Relaxed structures from a DFT study of Zn substituting for Al at the Σ5 (210)[001] symmetric tilt grain boundary in L12 Al3Sc

They can include metastable forms and reference structures, such as a clean host or a free molecule. Learned potentials proposed many of the starting structures, and made any amorphous part.

A slab (Al125Sc42Zn), relaxed in r2SCAN with the first 24 atoms held:
168
Lattice="12.2598 0 0 0 9.1379 0 0 0 38.92" pbc="T T F"
Al 0.001 6.84 17.536
Al 4.088 6.84 17.536
Al 8.174 6.84 17.536
Al 2.044 8.568 18.208
Al 6.131 8.568 18.208
Al 10.217 8.568 18.208
Sc 0.001 3.914 18.576
Sc 4.088 3.914 18.576
Sc 8.174 3.914 18.576
Al 2.044 6.105 19.265
Al 6.131 6.105 19.265
Al 10.217 6.105 19.265
Al 2.044 1.536 19.653
Al 6.131 1.536 19.653
Al 10.217 1.536 19.653
Sc 0.001 8.483 20.342
Sc 4.088 8.483 20.342
Sc 8.174 8.483 20.342
Al 2.044 3.999 20.71
Al 6.131 3.999 20.71
Al 10.217 3.999 20.71
Al 0.001 2.271 21.382
Al 4.088 2.271 21.382
Al 8.174 2.271 21.382
Al 2.038 7.72 6.491
Al 6.124 7.72 6.491
Al 10.211 7.72 6.491
Sc 4.082 0.464 7.272
Sc 8.169 0.464 7.272
Sc 12.255 0.464 7.272
Al 2.037 5.134 7.479
Al 6.124 5.134 7.479
Al 10.21 5.134 7.479
Al 4.082 6.812 8.111
Al 8.169 6.812 8.111
Al 12.255 6.812 8.111
Al 2.041 2.31 8.267
Al 6.127 2.31 8.267
Al 10.214 2.31 8.267
Al 2.039 8.659 9.119
Al 6.126 8.658 9.119
Al 10.213 8.658 9.119
Sc 4.083 4.13 9.238
Sc 8.169 4.13 9.238
Sc 12.256 4.13 9.238
Al 4.083 1.379 10.037
Al 8.17 1.379 10.037
Al 12.256 1.379 10.037
Al 2.039 5.966 10.127
Al 6.126 5.966 10.127
Al 10.212 5.966 10.127
Al 2.04 3.199 11.014
Al 6.127 3.199 11.014
Al 10.213 3.199 11.014
Sc 4.083 7.789 11.018
Sc 8.169 7.789 11.017
Sc 12.256 7.789 11.017
Al 2.041 0.477 11.905
Al 6.127 0.477 11.905
Al 10.214 0.477 11.905
Al 4.083 5.047 11.952
Al 8.17 5.047 11.951
Al 12.256 5.047 11.952
Sc 4.084 2.3 12.838
Sc 8.17 2.3 12.838
Sc 12.257 2.3 12.838
Al 2.041 6.867 12.858
Al 6.128 6.867 12.858
Al 10.214 6.867 12.859
Al 2.041 4.129 13.799
Al 6.128 4.129 13.799
Al 10.214 4.129 13.799
Al 4.084 8.696 13.765
Al 8.17 8.696 13.765
Al 12.257 8.696 13.765
Al 2.04 1.37 14.644
Al 6.127 1.37 14.644
Al 10.213 1.37 14.644
Sc 4.084 5.965 14.721
Sc 8.171 5.965 14.72
Sc 12.258 5.965 14.721
Al -0.001 3.232 15.619
Al 4.086 3.232 15.618
Al 8.172 3.232 15.618
Al 2.041 7.781 15.586
Al 6.127 7.781 15.586
Al 10.214 7.782 15.586
Sc 0 0.467 16.506
Sc 4.086 0.467 16.506
Sc 8.173 0.467 16.506
Al 2.042 5.037 16.596
Al 6.129 5.037 16.596
Al 10.215 5.037 16.596
Al 2.043 2.37 17.192
Al 6.13 2.369 17.192
Al 10.217 2.37 17.192
Al 2.044 6.939 21.724
Al 6.129 6.94 21.726
Al 10.217 6.94 21.725
Al 2.042 0.468 22.321
Al 6.129 0.469 22.321
Al 10.216 0.469 22.321
Sc 0.001 5.036 22.414
Sc 4.086 5.036 22.414
Sc 8.173 5.037 22.411
Al 2.041 3.213 23.334
Al 6.127 3.213 23.332
Al 10.214 3.213 23.332
Al -0.001 7.803 23.297
Al 4.085 7.803 23.297
Al 8.172 7.803 23.297
Sc -0.001 1.398 24.197
Sc 4.083 1.398 24.198
Sc 8.171 1.399 24.197
Al 2.04 5.942 24.273
Al 6.127 5.941 24.273
Al 10.214 5.942 24.272
Al 2.041 8.7 25.117
Al 6.127 8.701 25.116
Al 10.214 8.701 25.116
Al -0.001 4.129 25.16
Al 4.081 4.129 25.16
Al 8.171 4.13 25.151
Al 2.041 2.3 26.062
Al 6.124 2.302 26.061
Al 10.217 2.302 26.061
Sc 4.085 6.876 26.074
Sc 8.171 6.872 26.077
Sc 12.256 6.876 26.073
Al 4.086 0.481 26.964
Al 8.169 0.483 26.962
Al 12.253 0.482 26.963
Al 6.125 5.049 27.01
Al 10.217 5.049 27.01
Al 2.041 5.051 27.007
Sc 4.084 3.222 27.921
Sc 8.169 3.226 27.894
Sc 12.255 3.222 27.922
Al 2.04 7.769 27.901
Al 6.128 7.774 27.898
Al 10.212 7.774 27.897
Al 2.039 1.388 28.776
Al 6.131 1.402 28.796
Al 10.206 1.402 28.795
Al 4.092 5.961 28.873
Al 8.169 5.951 28.878
Al 12.248 5.961 28.873
Al 2.04 4.167 29.746
Sc 4.088 8.705 29.677
Sc 8.169 8.701 29.669
Sc 12.25 8.705 29.675
Al 6.138 4.094 29.799
Al 10.202 4.095 29.799
Al 2.041 6.886 30.649
Al 6.129 6.885 30.649
Al 10.212 6.885 30.648
Al 4.115 2.228 30.837
Al 8.169 2.249 30.79
Al 12.225 2.228 30.838
Al 2.037 0.556 31.4
Al 6.146 0.561 31.439
Al 10.189 0.562 31.438
Sc 4.097 5.041 31.626
Sc 8.17 5.043 31.647
Sc 12.243 5.04 31.626
Zn 2.04 3.181 32.203
Al 6.146 3.153 32.428
Al 10.193 3.154 32.428

A slab (Al125Sc42Zn), relaxed in r2SCAN with the first 24 atoms held:
168
Lattice="12.2598 0 0 0 9.1379 0 0 0 38.92" pbc="T T F"
Al 0.001 6.84 17.536
Al 4.088 6.84 17.536
Al 8.174 6.84 17.536
Al 2.044 8.568 18.208
Al 6.131 8.568 18.208
Al 10.217 8.568 18.208
Sc 0.001 3.914 18.576
Sc 4.088 3.914 18.576
Sc 8.174 3.914 18.576
Al 2.044 6.105 19.265
Al 6.131 6.105 19.265
Al 10.217 6.105 19.265
Al 2.044 1.536 19.653
Al 6.131 1.536 19.653
Al 10.217 1.536 19.653
Sc 0.001 8.483 20.342
Sc 4.088 8.483 20.342
Sc 8.174 8.483 20.342
Al 2.044 3.999 20.71
Al 6.131 3.999 20.71
Al 10.217 3.999 20.71
Al 0.001 2.271 21.382
Al 4.088 2.271 21.382
Al 8.174 2.271 21.382
Al 2.038 7.72 6.492
Al 6.124 7.72 6.492
Al 10.211 7.72 6.492
Sc 4.082 0.464 7.273
Sc 8.169 0.464 7.273
Sc 12.255 0.464 7.273
Al 2.037 5.133 7.479
Al 6.124 5.133 7.479
Al 10.21 5.133 7.479
Al 4.082 6.811 8.112
Al 8.169 6.811 8.112
Al 12.255 6.811 8.112
Al 2.041 2.31 8.267
Al 6.127 2.31 8.267
Al 10.214 2.31 8.267
Al 2.039 8.658 9.12
Al 6.126 8.658 9.12
Al 10.213 8.658 9.12
Sc 4.083 4.13 9.239
Sc 8.169 4.13 9.239
Sc 12.256 4.13 9.239
Al 4.083 1.379 10.037
Al 8.17 1.379 10.037
Al 12.256 1.379 10.037
Al 2.039 5.966 10.127
Al 6.126 5.966 10.127
Al 10.212 5.966 10.127
Al 2.04 3.199 11.014
Al 6.127 3.199 11.014
Al 10.213 3.199 11.014
Sc 4.083 7.789 11.018
Sc 8.169 7.789 11.018
Sc 12.256 7.789 11.018
Al 2.041 0.477 11.906
Al 6.127 0.477 11.906
Al 10.214 0.477 11.906
Al 4.083 5.046 11.952
Al 8.17 5.046 11.952
Al 12.256 5.046 11.952
Sc 4.084 2.3 12.838
Sc 8.17 2.3 12.838
Sc 12.257 2.3 12.838
Al 2.041 6.867 12.859
Al 6.127 6.867 12.859
Al 10.214 6.867 12.859
Al 2.041 4.129 13.799
Al 6.128 4.129 13.799
Al 10.214 4.129 13.799
Al 4.084 8.696 13.766
Al 8.17 8.696 13.766
Al 12.257 8.696 13.765
Al 2.04 1.37 14.645
Al 6.127 1.37 14.645
Al 10.213 1.37 14.645
Sc 4.084 5.965 14.721
Sc 8.171 5.965 14.721
Sc 12.257 5.965 14.721
Al -0.001 3.232 15.619
Al 4.086 3.232 15.619
Al 8.172 3.232 15.619
Al 2.041 7.781 15.587
Al 6.127 7.782 15.586
Al 10.214 7.781 15.587
Sc 0 0.467 16.507
Sc 4.086 0.468 16.507
Sc 8.173 0.468 16.507
Al 2.042 5.037 16.596
Al 6.129 5.037 16.596
Al 10.216 5.037 16.596
Al 2.043 2.37 17.192
Al 6.13 2.37 17.192
Al 10.217 2.37 17.192
Al 2.044 6.94 21.726
Al 6.13 6.94 21.726
Al 10.216 6.94 21.726
Al 2.042 0.469 22.321
Al 6.129 0.469 22.322
Al 10.215 0.469 22.322
Sc 0 5.037 22.411
Sc 4.087 5.038 22.411
Sc 8.172 5.038 22.411
Al 2.041 3.214 23.331
Al 6.127 3.214 23.332
Al 10.213 3.214 23.331
Al -0.001 7.803 23.299
Al 4.086 7.803 23.299
Al 8.172 7.803 23.299
Sc 4.085 1.398 24.197
Sc 8.17 1.398 24.197
Sc 12.257 1.398 24.197
Al 2.041 5.941 24.273
Al 6.127 5.942 24.274
Al 10.212 5.941 24.273
Al 2.042 8.7 25.118
Al 6.127 8.701 25.119
Al 10.213 8.7 25.117
Al 4.084 4.129 25.154
Al 8.17 4.129 25.154
Al 12.257 4.128 25.153
Al 2.04 2.301 26.057
Al 6.127 2.301 26.061
Al 10.214 2.301 26.057
Sc 4.085 6.871 26.079
Sc 8.169 6.871 26.079
Sc 12.257 6.871 26.078
Al 4.084 0.481 26.966
Al 8.168 0.481 26.966
Al 12.255 0.481 26.96
Al 2.04 5.048 27.012
Al 10.214 5.048 27.012
Al 6.127 5.05 27.017
Sc 4.084 3.224 27.905
Sc 8.168 3.224 27.905
Sc 12.256 3.219 27.904
Al 2.043 7.771 27.898
Al 6.127 7.774 27.907
Al 10.211 7.771 27.897
Al 2.039 1.399 28.773
Al 6.125 1.405 28.795
Al 10.212 1.399 28.773
Al 12.256 5.947 28.876
Al 4.082 5.955 28.883
Al 8.169 5.955 28.883
Sc 4.076 8.713 29.683
Sc 8.175 8.713 29.682
Sc 12.255 8.698 29.659
Al 2.033 4.093 29.798
Al 6.126 4.098 29.806
Al 10.22 4.093 29.799
Al 2.036 6.893 30.637
Al 10.218 6.893 30.637
Al 6.128 6.891 30.657
Al 8.17 2.25 30.825
Al 4.083 2.25 30.826
Zn 12.256 2.254 30.84
Al 1.986 0.608 31.404
Al 6.124 0.573 31.437
Al 10.261 0.607 31.405
Sc 4.067 5.043 31.643
Sc 8.187 5.043 31.643
Sc 12.257 5.07 31.641
Al 2.006 3.174 32.404
Al 6.126 3.174 32.43
Al 10.246 3.173 32.405
